Relaxed structures: Fm-3m YSe(100) on C2/m Lu2Si2O7(110)

6 cells of YSe(100) on 4 of Lu2Si2O7(110), with [03-1] along [001]; the film is strained by +4.6% and −0.8% in the plane and −0.3% along its normal. The learned potential PET-MAD placed the film on the substrate, for up to three pairs of terminations. DFT then relaxed up to 6 Å on each side of the interface, with the rest of the substrate held and the rest of the film rigid, and the same atoms of each slab alone.

The interface (32 Lu, 112 O, 30 Se, 32 Si and 30 Y atoms), relaxed in r2SCAN+rVV10:
236
Lattice="-9.3987 0 0 -3.2907 -10.9192 0 0 0 48" pbc="T T F"
O -8.382 -8.24 7.074
O -3.683 -8.24 7.074
O -9.086 -2.78 7.074
O -4.387 -2.78 7.074
O -9.932 -10.554 7.33
O -5.233 -10.554 7.33
O -10.637 -5.094 7.33
O -5.937 -5.094 7.33
Lu -6.888 -6.922 7.731
Lu -2.188 -6.922 7.731
Lu -7.592 -1.463 7.731
Lu -2.893 -1.463 7.731
Si -9.225 -9.268 7.989
Si -4.526 -9.268 7.989
Si -9.929 -3.809 7.989
Si -5.23 -3.809 7.989
O -10.343 -8.287 8.749
O -5.644 -8.287 8.749
O -6.348 -2.828 8.749
O -1.648 -2.828 8.749
O -8.268 -9.795 9.239
O -3.568 -9.795 9.239
O -8.972 -4.335 9.239
O -4.272 -4.335 9.239
O -7.577 -6.572 9.681
O -2.878 -6.572 9.681
O -8.282 -1.112 9.681
O -3.582 -1.112 9.681
Si -12.449 -10.835 10.373
Si -7.75 -10.835 10.373
Si -8.454 -5.375 10.373
Si -3.755 -5.375 10.373
Lu -10.831 -7.928 10.84
Lu -6.132 -7.928 10.84
Lu -6.837 -2.468 10.84
Lu -2.137 -2.468 10.84
O -9.697 -6.052 11.166
O -4.997 -6.052 11.166
O -5.702 -0.593 11.166
O -1.002 -0.593 11.166
O -11.541 -9.92 11.369
O -6.842 -9.92 11.369
O -7.546 -4.461 11.369
O -2.847 -4.461 11.369
O -9.408 -8.656 12.45
O -4.709 -8.656 12.45
O -7.274 -6.996 12.469
O -2.574 -6.996 12.469
O -10.113 -3.196 12.45
O -5.413 -3.196 12.45
O -7.978 -1.536 12.469
O -3.279 -1.536 12.469
Lu -10.103 -10.664 12.887
Lu -5.404 -10.664 12.887
Lu -10.807 -5.204 12.887
Lu -6.108 -5.204 12.887
Si -8.481 -7.646 13.335
Si -3.782 -7.646 13.335
Si -9.185 -2.186 13.335
Si -4.486 -2.186 13.335
O -9.408 -6.513 14.057
O -4.709 -6.513 14.057
O -5.413 -1.054 14.057
O -0.714 -1.054 14.057
O -7.753 -8.517 14.497
O -3.054 -8.517 14.497
O -8.458 -3.057 14.497
O -3.758 -3.057 14.497
O -10.798 -10.521 14.937
O -6.098 -10.521 14.937
O -6.803 -5.061 14.937
O -2.103 -5.061 14.937
Si -11.725 -9.388 15.659
Si -7.026 -9.388 15.659
Si -7.73 -3.929 15.659
Si -3.031 -3.929 15.659
Lu -10.103 -6.37 16.107
Lu -5.404 -6.37 16.107
Lu -6.108 -0.91 16.107
Lu -1.409 -0.91 16.107
O -8.233 -10.038 16.525
O -3.534 -10.038 16.525
O -10.798 -8.378 16.544
O -6.098 -8.378 16.544
O -8.938 -4.578 16.525
O -4.238 -4.578 16.525
O -6.803 -2.919 16.544
O -2.103 -2.919 16.544
O -8.704 -7.127 17.691
O -4.005 -7.127 17.691
O -6.569 -5.467 17.71
O -1.87 -5.467 17.71
O -9.408 -1.667 17.691
O -4.709 -1.667 17.691
O -7.274 -0.008 17.71
O -2.574 -0.008 17.71
Lu -9.399 -9.135 18.128
Lu -4.699 -9.135 18.128
Lu -10.103 -3.676 18.128
Lu -5.404 -3.676 18.128
Si -7.777 -6.117 18.576
Si -3.078 -6.117 18.576
Si -8.481 -0.657 18.576
Si -3.782 -0.657 18.576
O -8 -10.444 19.298
O -3.3 -10.444 19.298
O -8.704 -4.984 19.298
O -4.005 -4.984 19.298
O -7.049 -6.988 19.738
O -2.35 -6.988 19.738
O -7.753 -1.529 19.738
O -3.054 -1.529 19.738
O -10.093 -8.992 20.178
O -5.394 -8.992 20.178
O -6.098 -3.532 20.178
O -1.399 -3.532 20.178
Si -11.021 -7.86 20.9
Si -6.321 -7.86 20.9
Si -7.026 -2.4 20.9
Si -2.326 -2.4 20.9
Lu -8.694 -10.301 21.349
Lu -3.995 -10.301 21.349
Lu -9.399 -4.841 21.349
Lu -4.699 -4.841 21.349
O -7.529 -8.509 21.766
O -2.829 -8.509 21.766
O -10.093 -6.85 21.785
O -5.394 -6.85 21.785
O -8.233 -3.05 21.766
O -3.534 -3.05 21.766
O -6.098 -1.39 21.785
O -1.399 -1.39 21.785
O -3.245 -5.572 22.744
O -7.986 -5.611 22.775
O -3.984 -0.179 22.879
O -8.708 -0.108 22.89
O -9.851 -9.38 22.986
O -5.101 -9.444 23.047
O -10.56 -3.88 22.972
O -5.781 -4.057 23.104
Lu -3.938 -7.55 23.305
Lu -9.353 -2.138 23.346
Lu -8.645 -7.605 23.361
Lu -4.688 -2.167 23.418
Si -6.33 -10.162 23.827
Si -11.084 -10.042 23.821
Si -7.053 -4.781 23.808
Si -2.356 -4.656 23.757
O -7.222 -9.006 24.542
O -11.995 -8.903 24.569
O -10.922 -5.803 24.581
O -7.905 -3.617 24.565
O -3.293 -3.625 24.638
O -6.595 -6.059 24.781
O -7.104 -0.119 24.892
O -2.468 -0.273 24.966
O -4.104 -6.734 25.279
O -9.892 -1.975 25.425
O -9.074 -7.388 25.484
O -5.303 -1.798 25.579
Si -10.217 -6.313 25.936
Si -5.483 -6.254 25.994
Si -1.516 -0.903 26.151
Si -6.354 -0.674 26.225
Lu -3.393 -8.489 26.533
Lu -8.568 -3.228 26.521
Lu -7.69 -8.593 26.553
Lu -4.123 -3.214 26.642
O -3.917 -10.633 26.813
O -9.59 -5.1 26.788
O -5.571 -4.842 26.779
O -5.68 -7.651 26.883
O -11.243 -7.035 26.932
O -8.853 -10.353 26.959
O -2.478 -1.864 27.069
O -7.537 -1.383 27.096
Y -10.418 -6.051 28.925
Y -8.813 -0.566 28.988
Se -7.824 -7.193 29.078
Se -3.64 -5.051 29.119
Se -5.355 -1.954 29.114
Se -11.504 -8.764 29.208
Se -5.768 -10.399 29.268
Se -9.22 -3.406 29.253
Y -8.725 -10.036 29.359
Y -6.513 -4.544 29.367
Y -2.481 -2.276 29.38
Y -4.96 -7.736 29.46
Y -7.45 -7.024 31.982
Se -10.37 -6.094 31.976
Y -3.877 -5.175 32.024
Y -5.889 -1.556 31.977
Se -8.746 -0.624 32.032
Y -5.48 -10.593 32.086
Y -11.303 -8.828 32.074
Se -6.672 -4.277 32.15
Y -9.435 -3.36 32.09
Se -8.397 -9.727 32.157
Se -4.647 -7.899 32.202
Se -2.963 -2.448 32.163
Se -5.478 -10.631 34.967
Y -8.337 -9.721 34.967
Se -11.195 -8.811 34.967
Y -4.655 -7.901 34.967
Se -7.514 -6.991 34.967
Y -10.373 -6.081 34.967
Se -3.833 -5.171 34.967
Y -6.691 -4.261 34.967
Se -9.55 -3.351 34.967
Y -3.01 -2.441 34.967
Se -5.869 -1.531 34.967
Y -8.727 -0.621 34.967
Se -8.337 -9.723 37.754
Se -4.656 -7.903 37.754
Se -10.373 -6.083 37.754
Se -6.692 -4.263 37.754
Se -3.01 -2.443 37.754
Se -8.728 -0.623 37.754
Y -5.478 -10.634 37.88
Y -11.195 -8.815 37.88
Y -7.514 -6.995 37.88
Y -3.833 -5.175 37.88
Y -9.55 -3.355 37.88
Y -5.869 -1.535 37.88
Y -8.337 -9.72 40.462
Y -4.655 -7.901 40.462
Y -10.373 -6.081 40.462
Y -6.691 -4.261 40.462
Y -3.01 -2.441 40.462
Y -8.727 -0.621 40.462
Se -5.479 -10.63 40.835
Se -11.197 -8.81 40.835
Se -7.515 -6.99 40.835
Se -3.834 -5.17 40.835
Se -9.551 -3.35 40.835
Se -5.87 -1.53 40.835

The strained slab of Fm-3m YSe(100) alone (30 Se and 30 Y atoms), relaxed in r2SCAN+rVV10:
60
Lattice="-9.3987 0 0 -3.2907 -10.9192 0 0 0 25.6" pbc="T T F"
Se -5.441 -10.665 6.836
Se -11.158 -8.845 6.836
Se -7.477 -7.025 6.836
Se -3.795 -5.205 6.836
Se -9.513 -3.385 6.836
Se -5.832 -1.565 6.836
Y -8.299 -9.755 7.281
Y -4.618 -7.935 7.281
Y -10.335 -6.115 7.281
Y -6.654 -4.295 7.281
Y -2.973 -2.475 7.281
Y -8.69 -0.655 7.281
Y -5.441 -10.665 9.802
Y -11.158 -8.845 9.802
Y -7.477 -7.025 9.802
Y -3.795 -5.205 9.802
Y -9.513 -3.386 9.802
Y -5.831 -1.566 9.802
Se -8.299 -9.755 10.016
Se -4.618 -7.935 10.016
Se -10.335 -6.115 10.016
Se -6.654 -4.295 10.016
Se -2.973 -2.476 10.016
Se -8.69 -0.656 10.016
Se -5.441 -10.664 12.804
Y -8.3 -9.754 12.804
Se -11.158 -8.844 12.804
Y -4.618 -7.934 12.804
Se -7.477 -7.024 12.804
Y -10.336 -6.114 12.804
Se -3.796 -5.204 12.804
Y -6.654 -4.294 12.804
Se -9.513 -3.384 12.804
Y -2.973 -2.474 12.804
Se -5.832 -1.564 12.804
Y -8.69 -0.654 12.804
Se -8.3 -9.756 15.591
Se -4.619 -7.936 15.591
Se -10.336 -6.116 15.591
Se -6.655 -4.296 15.591
Se -2.973 -2.476 15.591
Se -8.691 -0.656 15.591
Y -5.441 -10.668 15.717
Y -11.159 -8.848 15.717
Y -7.477 -7.028 15.717
Y -3.796 -5.208 15.717
Y -9.513 -3.388 15.717
Y -5.832 -1.568 15.717
Y -8.3 -9.753 18.3
Y -4.618 -7.933 18.3
Y -10.336 -6.114 18.3
Y -6.654 -4.294 18.3
Y -2.973 -2.474 18.3
Y -8.69 -0.654 18.3
Se -5.442 -10.663 18.673
Se -11.159 -8.843 18.673
Se -7.478 -7.023 18.673
Se -3.797 -5.203 18.673
Se -9.514 -3.383 18.673
Se -5.833 -1.563 18.673
